Relaxed structures from a DFT study of an O vacancy near the interface of amorphous HfO2 on amorphous SiO2

They can include metastable forms and reference structures, such as a clean host or a free molecule. Learned potentials proposed many of the starting structures, and made any amorphous part.

A periodic cell (Hf40O149Si35, charge +1, net moment 1 μB), relaxed in HSE06:
224
Lattice="11 0 0 0 11 0 0 0 24.3671" pbc="T T T"
O 7.014 3.675 0.093
Si 7.975 2.366 0.215
Hf 8.013 7.363 0.167
Hf 3.329 10.803 0.221
O 1.214 3.305 0.56
O 0.901 8.766 0.753
Hf 4.324 7.622 0.863
O 6.999 1.271 0.978
O 9.293 2.773 1.115
Hf 10.561 4.597 1.145
O 6.226 8.048 1.238
O 1.671 0.376 1.324
O 8.696 5.795 1.47
O 8.951 8.681 1.479
Hf 7.218 10.078 1.511
Hf 10.855 10.523 1.522
O 3.515 9.354 1.822
O 4.025 0.946 1.856
O 8.954 0.123 2.034
Hf 2.342 2.212 2.039
O 0.626 5.852 2.275
O 3.393 6.734 2.414
O 4.136 3.421 2.539
Hf 5.652 1.975 2.712
O 7.332 3.067 2.994
O 5.795 10.835 2.969
O 0.022 1.167 3.087
Hf 1.53 7.638 3.124
O 0.145 9.185 3.077
Hf 9.172 1.869 3.162
O 9.76 4.124 3.241
Hf 7.884 5.016 3.2
O 1.362 3.383 3.354
O 7.466 9.203 3.391
Hf 9.265 8.394 3.479
Hf 3.687 10.49 3.473
Hf 4.013 5.187 3.64
O 5.966 5.595 3.603
O 2.524 1.058 3.881
Hf 0.361 4.943 4.302
O 8.31 6.732 4.327
O 2.766 8.739 4.343
O 8.141 0.621 4.449
O 10.872 7.101 4.359
O 2.151 5.964 4.546
O 5.393 1.702 4.666
Hf 6.576 10.198 4.91
Hf 1.061 1.883 5.013
O 9.94 2.335 5.207
O 3.931 3.938 5.31
O 4.566 10.266 5.266
O 7.568 4.492 5.434
O 9.27 9.157 5.439
O 4.41 6.363 5.47
O 6.054 8.26 5.511
Hf 6.486 6.306 5.675
O 1.281 3.831 5.775
O 10.162 5.261 6.002
O 0.231 0.23 6.086
Hf 3.995 8.415 6.058
Hf 9.149 0.369 6.178
Hf 9.833 7.276 6.163
Hf 4.456 2.263 6.322
O 2.487 1.699 6.546
Hf 8.975 3.656 6.537
Hf 2.738 5.165 6.496
O 7.2 10.736 6.752
O 8.043 6.857 7.003
O 8.27 1.897 7.135
O 0.36 8.031 7.163
O 2.529 9.529 7.209
O 3.224 6.979 7.469
O 5.865 2.984 7.615
Hf 0.596 10.041 7.702
O 4.721 0.718 7.856
O 3.385 3.722 7.916
O 1.222 5.474 7.934
O 5.815 5.878 7.934
O 4.917 8.956 7.917
O 0.037 2.959 8.072
O 9.708 10.676 8.193
Hf 6.727 1.085 8.296
Hf 1.873 2.33 8.422
O 8.791 4.318 8.47
Hf 1.651 7.334 8.732
O 1.746 0.353 8.822
Hf 3.583 10.314 8.775
Hf 7.778 6.133 8.854
Hf 10.82 4.639 9.209
Hf 4.84 7.402 9.19
Hf 5.016 4.062 9.25
O 9.768 6.503 9.274
O 0.459 8.847 9.529
O 8.291 1.704 9.624
O 6.953 10.5 9.599
O 6.891 7.659 9.729
O 3.094 8.458 9.662
O 3.784 5.789 9.891
Hf 9.228 0.014 10.135
O 5.836 2.305 10.105
O 6.749 4.825 10.145
O 1.428 3.55 10.243
O 1.054 6.208 10.425
Hf 7.943 3.291 10.682
O 9.021 9.082 10.807
O 10.715 0.926 10.933
O 9.889 3.792 10.909
Hf 10.461 7.651 10.906
O 4.035 10.662 10.983
O 5.065 8.29 11.135
Hf 7.011 9.216 11.086
O 3.982 3.709 11.154
Hf 4.282 1.754 11.431
Hf 2.565 5.115 11.473
Hf 0.317 2.581 11.774
O 7.81 0.008 11.98
O 9.098 6.53 11.977
Si 4.221 9.378 11.991
O 2.363 1.733 12.284
O 7.848 2.584 12.479
O 0.512 7.812 12.553
O 5.592 1.377 12.807
Si 7.202 1.177 12.949
O 1.043 4.299 12.919
O 3.01 8.946 12.924
O 3.42 6.003 13.018
O 7.375 8.141 12.996
O 5.491 9.73 13.027
Si 8.529 7.018 13.378
O 0.282 1.937 13.666
Si 1.785 1.396 13.803
Si 0.196 7.538 14.101
Si 6.223 8.673 14.059
O 1.738 10.84 14.088
O 9.634 4.15 14.254
O 7.766 5.912 14.261
O 5.308 7.404 14.315
O 9.602 7.812 14.298
Si 2.357 9.405 14.35
Si 0.242 4.491 14.38
Si 4.303 6.107 14.355
O 7.599 0.856 14.479
O 5.079 4.693 14.56
O 0.473 6.06 14.629
O 2.776 2.115 14.833
O 1.175 8.5 14.933
Si 8.431 4.748 15.181
O 7.032 9.409 15.232
O 3.515 9.454 15.472
O 7.211 3.813 15.722
O 3.503 6.36 15.748
Si 7.702 10.85 15.714
O 0.687 3.804 15.766
Si 5.597 3.949 15.92
O 4.916 2.5 16.174
Si 3.381 2.022 16.334
O 9.211 10.863 16.319
O 9.177 5.382 16.458
O 3.126 0.552 16.918
O 0.301 1.418 16.865
O 6.796 0.311 16.956
Si 3.41 9.982 17.008
Si 0.879 2.935 17.106
O 5.074 4.839 17.183
Si 4.236 6.235 17.196
O 2.487 2.946 17.317
O 5.367 7.365 17.425
Si 10.018 0.648 17.502
O 4.792 9.851 17.746
O 2.408 9.073 17.887
Si 8.967 5.717 18.016
Si 6.204 10.418 18.149
O 7.667 6.589 18.208
O 9.151 1.809 18.262
O 3.135 6.51 18.345
O 0.153 3.469 18.458
O 7.07 9.088 18.481
O 10.233 6.544 18.552
Si 6.492 7.574 18.569
O 10.427 10.61 18.675
O 8.721 4.349 18.828
Si 2.628 7.914 19.015
Si 9.693 3.103 19.091
O 6.04 0.334 19.442
O 1.244 7.658 19.741
Si 10.715 7.25 19.912
O 5.945 7.204 20.049
O 3.668 8.412 20.168
Si 9.912 10.21 20.163
O 9.891 8.602 20.26
O 8.433 10.775 20.442
Si 7.035 0.531 20.675
O 9.682 2.865 20.708
O 7.214 2.112 20.839
O 10.544 6.196 21.134
Si 4.74 7.583 21.063
O 10.88 10.879 21.279
O 3.968 6.283 21.644
Si 8.368 2.865 21.668
O 6.321 10.945 21.983
O 7.823 4.333 22.052
O 5.4 8.488 22.259
O 0.981 1.877 22.635
Si 0.399 0.349 22.724
O 2.59 4.135 22.742
O 5.199 4.23 22.661
Si 10.643 6.597 22.698
O 0.975 7.566 22.749
Si 3.879 5.162 22.828
Si 6.137 9.734 22.996
O 8.541 2.05 23.08
O 1.699 10.309 23.059
Si 6.677 4.626 23.172
O 9.377 7.44 23.158
Si 1.972 2.839 23.502
O 6.741 6.149 23.616
O 10.749 5.337 23.716
Si 1.575 8.714 23.665
O 3.185 8.646 23.846
O 7.49 9.348 23.801
O 10.451 0.057 23.968
O 3.115 1.863 24.118
O 3.91 5.95 24.229
O 5.265 10.307 24.254

A periodic cell (Hf40O149Si35), relaxed in HSE06:
224
Lattice="11 0 0 0 11 0 0 0 24.3671" pbc="T T T"
O 7.027 3.682 0.07
Si 7.996 2.378 0.186
Hf 8.043 7.362 0.168
Hf 3.344 10.785 0.208
O 1.212 3.282 0.558
O 0.843 8.773 0.622
O 7.035 1.266 0.93
Hf 4.346 7.623 0.876
O 9.31 2.804 1.077
Hf 10.59 4.616 1.148
O 6.257 8.036 1.226
O 1.685 0.297 1.285
O 9.019 8.699 1.446
Hf 10.859 10.461 1.432
O 8.719 5.809 1.479
Hf 7.272 10.089 1.497
O 4.024 0.925 1.849
O 3.523 9.329 1.83
O 9.011 0.145 2.007
Hf 2.275 2.137 2.059
O 0.636 5.878 2.288
O 3.437 6.728 2.434
O 4.166 3.406 2.51
Hf 5.672 1.977 2.673
O 0.147 1.36 2.91
O 5.871 10.832 2.932
O 7.388 3.035 2.967
O 0.199 9.155 3.026
Hf 9.241 1.888 3.119
O 9.812 4.121 3.23
Hf 7.902 4.996 3.204
Hf 1.624 7.638 3.198
O 7.548 9.168 3.343
O 1.495 3.457 3.393
Hf 9.341 8.329 3.459
Hf 3.757 10.481 3.474
Hf 4.028 5.13 3.649
O 5.99 5.549 3.607
O 2.567 1.039 3.895
Hf 0.387 4.992 4.316
O 8.376 6.681 4.329
O 8.211 0.613 4.413
O 10.94 7.12 4.426
O 2.804 8.768 4.374
O 5.391 1.716 4.609
O 2.2 5.992 4.558
Hf 6.707 10.129 4.891
Hf 1.15 1.991 4.997
O 10.002 2.336 5.198
O 4.719 10.188 5.187
O 3.903 3.924 5.296
O 7.595 4.439 5.417
O 9.298 9.107 5.393
O 4.48 6.318 5.537
O 6.189 8.196 5.481
O 0.328 0.197 5.732
Hf 6.543 6.252 5.72
O 1.277 3.898 5.803
O 10.166 5.275 6.005
Hf 9.232 0.398 6.136
Hf 4.134 8.384 6.092
Hf 9.861 7.288 6.231
Hf 4.492 2.244 6.297
Hf 9.009 3.639 6.529
Hf 2.765 5.181 6.549
O 2.491 1.71 6.563
O 7.356 10.652 6.761
O 8.083 6.787 7.057
O 2.818 9.625 7.117
O 8.347 1.866 7.18
O 0.442 8.125 7.168
Hf 0.939 10.141 7.275
O 4.819 0.605 7.544
O 3.183 7.003 7.477
O 5.916 2.889 7.605
O 3.438 3.734 7.905
O 5.046 8.814 7.877
O 10.037 10.653 7.916
O 1.23 5.527 7.968
O 5.852 5.796 8.004
O 0.163 2.912 8.141
Hf 6.71 0.978 8.284
Hf 2.03 2.267 8.528
O 8.861 4.246 8.452
O 1.813 0.275 8.741
Hf 1.623 7.404 8.781
Hf 7.782 6.042 8.948
Hf 3.836 10.398 8.881
Hf 10.877 4.589 9.213
O 9.798 6.474 9.242
Hf 4.853 7.386 9.237
Hf 5.085 3.968 9.265
O 3.105 8.505 9.592
O 0.348 8.955 9.638
O 6.023 10.489 9.638
O 8.398 1.09 9.684
O 6.882 7.603 9.777
O 3.81 5.769 9.919
Hf 9.955 10.723 9.883
O 6.035 2.229 10.065
O 6.89 4.63 10.15
O 1.478 3.596 10.313
Hf 8.004 2.928 10.548
O 1.067 6.27 10.473
O 8.955 9.163 10.676
O 0.001 0.933 10.926
O 9.891 3.689 10.861
Hf 10.376 7.614 10.9
Hf 6.93 9.337 11.007
O 4.071 3.678 11.136
O 5.015 8.33 11.207
O 3.759 10.617 11.187
Hf 4.214 1.689 11.372
Hf 2.632 5.087 11.454
Hf 0.332 2.623 11.843
O 8.949 6.575 11.913
Si 4.088 9.325 12.111
O 7.503 10.831 12.167
O 2.39 1.873 12.331
O 7.931 2.408 12.399
O 0.334 7.863 12.577
O 5.524 1.472 12.809
Si 7.092 1.145 12.994
O 0.998 4.338 12.977
O 7.206 8.149 12.95
O 2.886 8.715 12.991
O 3.444 5.931 13.051
Si 8.359 7.026 13.321
O 5.217 9.732 13.254
O 0.3 1.883 13.703
Si 1.827 1.414 13.815
O 1.915 10.847 13.991
Si 0.023 7.598 14.123
Si 6.122 8.68 14.091
O 7.675 5.853 14.184
O 9.613 4.159 14.295
O 9.417 7.796 14.285
Si 0.21 4.561 14.42
Si 4.293 6.064 14.404
O 5.302 7.352 14.423
Si 2.266 9.347 14.361
O 7.491 0.933 14.549
O 5.055 4.644 14.627
O 0.388 6.139 14.666
O 2.761 2.14 14.891
O 0.943 8.639 14.936
Si 8.377 4.767 15.167
O 7.001 9.416 15.228
O 3.366 9.326 15.542
Si 7.649 10.858 15.717
O 7.2 3.813 15.771
O 0.683 3.869 15.801
O 3.468 6.302 15.794
Si 5.584 3.916 15.979
O 4.915 2.462 16.254
O 9.18 10.873 16.279
Si 3.372 2 16.376
O 9.092 5.487 16.421
O 0.276 1.433 16.831
O 3.098 0.518 16.923
O 6.788 0.287 17.004
Si 3.349 9.944 17.034
Si 0.87 2.94 17.101
O 5.055 4.806 17.245
Si 4.222 6.206 17.231
O 2.471 2.92 17.358
O 5.37 7.323 17.446
Si 9.992 0.651 17.456
O 4.763 9.809 17.717
Si 8.953 5.732 18
O 2.361 9.089 17.979
O 9.13 1.804 18.233
Si 6.158 10.389 18.166
O 7.678 6.6 18.31
O 3.135 6.516 18.388
O 0.145 3.456 18.46
O 10.244 6.526 18.533
O 7.025 9.072 18.528
Si 6.467 7.554 18.608
O 10.403 10.604 18.625
O 8.712 4.337 18.764
Si 9.675 3.095 19.059
Si 2.611 7.907 19.068
O 5.978 0.298 19.466
O 1.233 7.614 19.785
Si 10.693 7.234 19.904
O 5.906 7.176 20.078
Si 9.899 10.211 20.118
O 3.647 8.419 20.219
O 9.882 8.602 20.223
O 8.418 10.773 20.407
Si 7.016 0.514 20.664
O 9.658 2.864 20.674
O 7.193 2.097 20.817
O 10.492 6.185 21.126
Si 4.721 7.578 21.099
O 10.881 10.89 21.217
Si 8.35 2.859 21.637
O 3.939 6.285 21.675
O 7.806 4.329 22.012
O 6.334 10.935 21.992
O 5.409 8.479 22.279
O 0.994 1.881 22.597
Si 0.422 0.348 22.661
O 5.202 4.239 22.659
Si 10.659 6.599 22.684
O 1.013 7.542 22.673
O 2.595 4.128 22.763
Si 3.877 5.158 22.852
O 8.547 2.057 23.047
Si 6.155 9.724 23.007
O 1.725 10.305 22.973
Si 6.686 4.634 23.153
O 9.412 7.459 23.16
Si 1.975 2.821 23.503
O 6.777 6.157 23.59
Si 1.589 8.713 23.583
O 10.774 5.348 23.711
O 3.19 8.643 23.841
O 7.519 9.345 23.791
O 10.467 0.063 23.901
O 3.11 1.827 24.095
O 3.928 5.945 24.251
O 5.289 10.288 24.268

A periodic cell (Hf40O149Si35), relaxed in HSE06:
224
Lattice="11 0 0 0 11 0 0 0 24.3671" pbc="T T T"
O 7.019 3.69 0.067
Si 7.98 2.381 0.187
Hf 8.037 7.362 0.153
Hf 3.324 10.774 0.225
O 1.196 3.275 0.56
O 0.797 8.756 0.559
O 7.018 1.269 0.935
Hf 4.331 7.611 0.898
O 9.295 2.814 1.074
Hf 10.589 4.627 1.149
O 6.244 8.023 1.218
O 1.652 0.272 1.281
O 9.022 8.716 1.413
Hf 10.829 10.414 1.38
O 8.719 5.831 1.492
Hf 7.263 10.091 1.486
O 3.993 0.908 1.869
O 3.472 9.301 1.864
O 9.012 0.15 1.974
Hf 2.235 2.113 2.066
O 0.649 5.871 2.291
O 4.167 3.393 2.527
O 3.441 6.715 2.469
Hf 5.653 1.967 2.699
O 0.16 1.399 2.907
O 5.84 10.808 2.931
O 7.376 3.024 2.975
O 0.2 9.127 2.992
Hf 9.239 1.886 3.099
O 9.816 4.126 3.223
Hf 7.902 4.979 3.215
Hf 1.63 7.63 3.227
O 7.542 9.153 3.312
O 1.513 3.462 3.405
Hf 9.334 8.297 3.425
Hf 3.731 10.47 3.496
O 5.986 5.521 3.63
Hf 4.019 5.102 3.678
O 2.55 1.024 3.915
Hf 0.392 4.985 4.322
O 8.356 6.675 4.33
O 8.189 0.599 4.365
O 10.927 7.107 4.411
O 2.761 8.772 4.447
O 5.359 1.696 4.63
O 2.197 5.981 4.587
Hf 6.677 10.114 4.857
Hf 1.126 1.98 4.992
O 10 2.329 5.17
O 4.688 10.185 5.215
O 3.889 3.892 5.323
O 9.288 9.09 5.33
O 7.636 4.435 5.428
O 6.154 8.186 5.453
O 4.485 6.298 5.563
O 0.296 0.176 5.683
Hf 6.549 6.241 5.705
O 1.276 3.876 5.816
O 10.183 5.29 6.012
Hf 9.21 0.359 6.086
Hf 4.125 8.379 6.131
Hf 9.848 7.298 6.22
Hf 4.46 2.204 6.338
Hf 9.064 3.629 6.547
O 2.437 1.633 6.62
Hf 2.76 5.156 6.578
O 7.313 10.662 6.702
O 8.071 6.787 7.061
O 0.468 8.072 7.131
O 8.378 1.846 7.153
Hf 0.871 10.108 7.228
O 2.804 9.684 7.322
O 3.176 7.01 7.457
O 4.862 0.581 7.573
O 5.924 2.88 7.582
O 9.876 10.396 7.781
O 3.426 3.677 7.925
O 5.094 8.747 7.888
O 1.256 5.52 8.005
O 5.852 5.764 8.048
O 0.081 2.999 8.074
Hf 6.771 0.983 8.248
Hf 1.9 2.234 8.517
O 8.847 4.249 8.457
O 1.069 0.408 8.757
Hf 1.673 7.417 8.782
Hf 7.802 6.017 8.947
Hf 4.024 10.33 8.956
Hf 5.114 3.97 9.241
Hf 10.859 4.62 9.232
O 9.803 6.485 9.256
Hf 4.907 7.352 9.306
O 8.449 1.097 9.639
O 0.427 8.932 9.604
O 6.094 10.441 9.591
O 3.186 8.467 9.65
O 6.935 7.579 9.802
Hf 10.144 10.78 9.759
O 3.826 5.759 9.92
O 6.006 2.194 10.037
O 6.897 4.599 10.16
O 1.424 3.565 10.303
O 1.091 6.273 10.48
Hf 8.005 2.887 10.564
O 9.075 9.258 10.639
O 9.858 3.711 10.882
Hf 10.411 7.651 10.894
Hf 7.063 9.341 10.976
O 10.826 0.934 11.143
O 4.026 3.643 11.053
O 3.839 10.595 11.195
O 5.113 8.352 11.251
Hf 4.175 1.676 11.37
Hf 2.618 5.076 11.446
Hf 0.291 2.644 11.892
O 8.961 6.636 11.895
Si 4.157 9.319 12.154
O 7.388 10.851 12.169
O 2.366 1.87 12.332
O 7.875 2.409 12.421
O 0.359 7.86 12.579
O 5.456 1.513 12.839
Si 7.02 1.161 13.02
O 1.031 4.366 12.987
O 3.487 5.921 13.013
O 7.246 8.198 12.963
O 2.908 8.725 12.982
Si 8.385 7.053 13.318
O 5.199 9.745 13.358
Si 1.836 1.431 13.837
O 0.324 1.947 13.777
O 1.921 10.86 13.993
Si 0.05 7.603 14.127
Si 6.15 8.686 14.116
O 7.704 5.859 14.156
O 9.646 4.17 14.29
O 9.446 7.801 14.293
Si 0.243 4.57 14.438
Si 4.326 6.056 14.376
O 5.351 7.33 14.407
Si 2.286 9.359 14.354
O 7.436 0.924 14.565
O 5.072 4.63 14.607
O 0.416 6.15 14.683
O 2.802 2.147 14.891
O 0.965 8.651 14.932
Si 8.398 4.777 15.149
O 7.033 9.401 15.265
O 3.377 9.33 15.541
Si 7.657 10.859 15.732
O 7.221 3.82 15.75
O 0.706 3.891 15.828
O 3.489 6.303 15.759
Si 5.606 3.915 15.965
O 4.947 2.461 16.26
O 9.201 10.908 16.252
Si 3.401 2.004 16.38
O 9.098 5.499 16.41
O 0.304 1.44 16.843
O 3.116 0.523 16.925
O 6.823 0.277 17.041
Si 3.361 9.948 17.031
Si 0.899 2.947 17.118
O 5.068 4.813 17.222
Si 4.226 6.208 17.205
Si 10.008 0.662 17.448
O 2.501 2.925 17.363
O 5.368 7.327 17.445
O 4.777 9.808 17.709
Si 8.956 5.733 17.989
O 2.367 9.096 17.973
O 9.153 1.812 18.234
Si 6.168 10.375 18.184
O 7.666 6.578 18.305
O 3.127 6.513 18.352
O 0.175 3.455 18.481
O 10.238 6.541 18.518
Si 6.462 7.537 18.614
O 7.024 9.053 18.555
O 10.39 10.593 18.606
O 8.736 4.338 18.756
Si 2.611 7.9 19.047
Si 9.697 3.099 19.065
O 5.971 0.278 19.485
O 1.234 7.605 19.767
Si 10.693 7.235 19.895
O 5.898 7.147 20.081
Si 9.9 10.211 20.105
O 3.647 8.403 20.202
O 9.888 8.604 20.224
O 8.421 10.771 20.414
Si 7.016 0.51 20.674
O 9.662 2.866 20.68
O 7.196 2.094 20.808
O 10.485 6.181 21.112
Si 4.713 7.569 21.095
O 10.898 10.899 21.184
Si 8.348 2.857 21.635
O 3.926 6.288 21.689
O 7.802 4.326 22.005
O 6.335 10.948 22.012
O 5.395 8.489 22.262
Si 0.432 0.347 22.634
O 1.002 1.881 22.586
O 1.022 7.532 22.633
O 5.196 4.24 22.655
Si 10.66 6.597 22.669
O 2.593 4.123 22.776
Si 3.872 5.156 22.862
O 8.532 2.056 23.049
Si 6.136 9.725 23.009
O 1.734 10.301 22.95
Si 6.682 4.634 23.144
O 9.413 7.457 23.15
Si 1.969 2.816 23.51
Si 1.587 8.704 23.549
O 6.777 6.159 23.57
O 10.776 5.355 23.708
O 7.502 9.34 23.788
O 10.462 0.059 23.86
O 3.179 8.634 23.856
O 3.093 1.814 24.113
O 3.927 5.938 24.265
O 5.271 10.277 24.278

A periodic cell (Hf40O149Si35, charge -1, net moment 1 μB), relaxed in HSE06:
224
Lattice="11 0 0 0 11 0 0 0 24.3671" pbc="T T T"
O 7.036 3.664 0.055
Si 8.006 2.362 0.184
Hf 8.083 7.356 0.195
Hf 3.369 10.782 0.201
O 1.254 3.252 0.542
O 0.888 8.743 0.67
O 7.053 1.248 0.925
Hf 4.37 7.613 0.874
O 9.329 2.777 1.061
Hf 10.607 4.593 1.135
O 6.281 8.024 1.221
O 1.696 0.303 1.253
O 8.747 5.749 1.417
Hf 10.869 10.465 1.449
O 9.038 8.692 1.455
Hf 7.292 10.07 1.507
O 4.028 0.928 1.84
O 3.561 9.328 1.813
O 9.026 0.133 2.035
Hf 2.279 2.127 2.071
O 0.677 5.839 2.245
O 3.447 6.72 2.414
O 4.167 3.396 2.508
Hf 5.683 1.973 2.676
O 0.155 1.363 2.885
O 7.394 3.049 2.93
O 5.872 10.838 2.929
Hf 9.245 1.9 3.121
O 0.24 9.226 3.066
O 9.823 4.117 3.212
Hf 7.922 5.012 3.173
Hf 1.61 7.626 3.153
O 7.535 9.169 3.343
O 1.505 3.444 3.396
O 5.995 5.559 3.539
Hf 3.758 10.467 3.471
Hf 4.037 5.13 3.64
Hf 9.386 8.442 3.559
O 2.565 1.024 3.892
Hf 0.399 4.997 4.305
O 8.338 6.691 4.338
O 2.822 8.748 4.343
O 8.185 0.662 4.41
O 10.982 7.098 4.36
O 2.228 5.976 4.547
O 5.402 1.727 4.612
Hf 6.712 10.153 4.889
Hf 1.151 1.996 4.997
O 10.003 2.341 5.188
O 4.715 10.2 5.186
O 3.913 3.925 5.293
O 7.57 4.421 5.37
O 4.513 6.316 5.523
O 6.188 8.223 5.476
O 9.213 9.263 5.474
Hf 6.579 6.279 5.638
O 0.324 0.201 5.706
O 1.285 3.897 5.805
O 10.151 5.246 5.963
Hf 9.223 0.403 6.135
Hf 9.809 7.306 6.122
Hf 4.138 8.382 6.078
Hf 4.498 2.253 6.299
Hf 8.981 3.652 6.501
Hf 2.765 5.178 6.537
O 2.495 1.71 6.555
O 7.314 10.692 6.772
O 8.042 6.73 7.049
O 0.426 8.143 7.121
O 2.818 9.632 7.099
O 8.341 1.879 7.19
Hf 0.93 10.136 7.238
O 3.161 7.007 7.446
O 4.799 0.623 7.559
O 5.915 2.9 7.615
O 3.437 3.732 7.906
O 5.036 8.806 7.877
O 10.058 10.699 7.918
O 1.219 5.523 7.969
O 5.794 5.773 8.094
O 0.172 2.896 8.164
Hf 6.706 0.987 8.284
O 8.863 4.248 8.433
Hf 2.036 2.258 8.521
O 1.81 0.263 8.728
Hf 1.593 7.412 8.74
Hf 7.769 6.027 8.94
Hf 3.818 10.392 8.873
Hf 10.864 4.588 9.206
Hf 4.844 7.383 9.242
Hf 5.082 3.991 9.271
O 9.76 6.442 9.326
O 3.082 8.499 9.578
O 0.323 8.948 9.634
O 6.016 10.485 9.638
O 8.387 1.073 9.697
O 6.876 7.599 9.784
O 3.789 5.777 9.934
Hf 9.967 10.715 9.878
O 6.015 2.23 10.081
O 6.904 4.614 10.17
O 1.47 3.608 10.326
O 1.062 6.288 10.471
Hf 7.996 2.911 10.558
O 8.952 9.168 10.685
O 10.997 0.919 10.945
O 9.88 3.672 10.861
Hf 10.373 7.611 10.916
Hf 6.927 9.337 10.991
O 4.057 3.686 11.146
O 5.007 8.338 11.22
O 3.749 10.622 11.195
Hf 4.209 1.699 11.362
Hf 2.612 5.1 11.445
Hf 0.33 2.623 11.831
O 8.965 6.586 11.977
Si 4.08 9.335 12.119
O 7.468 10.82 12.187
O 2.384 1.867 12.339
O 7.914 2.399 12.412
O 0.328 7.887 12.601
O 5.501 1.476 12.826
Si 7.067 1.141 13.002
O 0.976 4.344 12.976
O 7.197 8.161 12.972
O 2.875 8.725 12.999
O 3.423 5.937 13.06
O 5.189 9.741 13.283
Si 8.358 7.055 13.364
O 0.289 1.9 13.707
Si 1.81 1.413 13.814
O 1.864 10.843 14.005
Si 0.013 7.609 14.14
Si 6.104 8.69 14.101
O 7.673 5.887 14.239
O 9.59 4.153 14.296
O 9.413 7.835 14.327
Si 0.186 4.559 14.411
Si 4.277 6.071 14.404
O 5.286 7.358 14.434
Si 2.254 9.351 14.367
O 7.473 0.936 14.561
O 5.044 4.653 14.633
O 0.351 6.137 14.668
O 2.751 2.121 14.899
O 0.955 8.619 14.968
Si 8.371 4.768 15.182
O 6.981 9.421 15.247
O 3.361 9.354 15.545
Si 7.638 10.861 15.724
O 7.187 3.818 15.782
O 0.671 3.871 15.792
O 3.455 6.306 15.801
Si 5.572 3.923 15.982
O 4.903 2.469 16.259
O 9.173 10.876 16.282
Si 3.361 2.004 16.382
O 9.112 5.45 16.442
O 0.269 1.438 16.831
O 6.792 0.295 17.021
O 3.095 0.531 16.958
Si 3.348 9.955 17.04
Si 0.859 2.949 17.093
Si 4.212 6.21 17.234
O 5.044 4.809 17.251
O 2.459 2.934 17.355
O 5.361 7.326 17.449
Si 9.986 0.656 17.456
O 4.766 9.814 17.715
Si 8.958 5.729 18.011
O 2.365 9.094 17.985
O 9.124 1.813 18.229
Si 6.157 10.392 18.175
O 7.681 6.608 18.28
O 3.127 6.517 18.392
O 0.134 3.467 18.452
O 10.248 6.529 18.539
O 7.02 9.071 18.535
Si 6.466 7.551 18.604
O 10.404 10.613 18.625
O 8.706 4.347 18.797
Si 9.672 3.098 19.064
Si 2.617 7.912 19.075
O 5.974 0.297 19.477
O 1.236 7.632 19.791
Si 10.699 7.239 19.91
O 5.914 7.158 20.071
Si 9.904 10.212 20.119
O 3.664 8.417 20.216
O 9.877 8.603 20.216
O 8.423 10.779 20.396
Si 7.02 0.516 20.669
O 9.669 2.851 20.674
O 7.2 2.1 20.813
O 10.51 6.185 21.124
Si 4.734 7.57 21.099
O 10.889 10.878 21.219
Si 8.361 2.854 21.641
O 3.946 6.279 21.665
O 7.83 4.328 22.011
O 6.352 10.929 21.997
O 5.432 8.474 22.264
O 1.003 1.857 22.594
O 5.229 4.245 22.639
Si 0.429 0.325 22.671
O 2.62 4.106 22.743
Si 10.68 6.577 22.69
O 1.028 7.527 22.694
Si 3.894 5.146 22.844
O 8.555 2.041 23.04
Si 6.182 9.711 23.01
O 1.723 10.275 22.982
Si 6.708 4.639 23.154
O 9.436 7.439 23.165
Si 2.009 2.792 23.486
O 6.799 6.159 23.592
Si 1.608 8.691 23.613
O 10.804 5.309 23.684
O 3.212 8.626 23.833
O 7.546 9.333 23.784
O 10.466 0.034 23.9
O 3.16 1.79 24.02
O 3.944 5.934 24.239
O 5.31 10.271 24.262
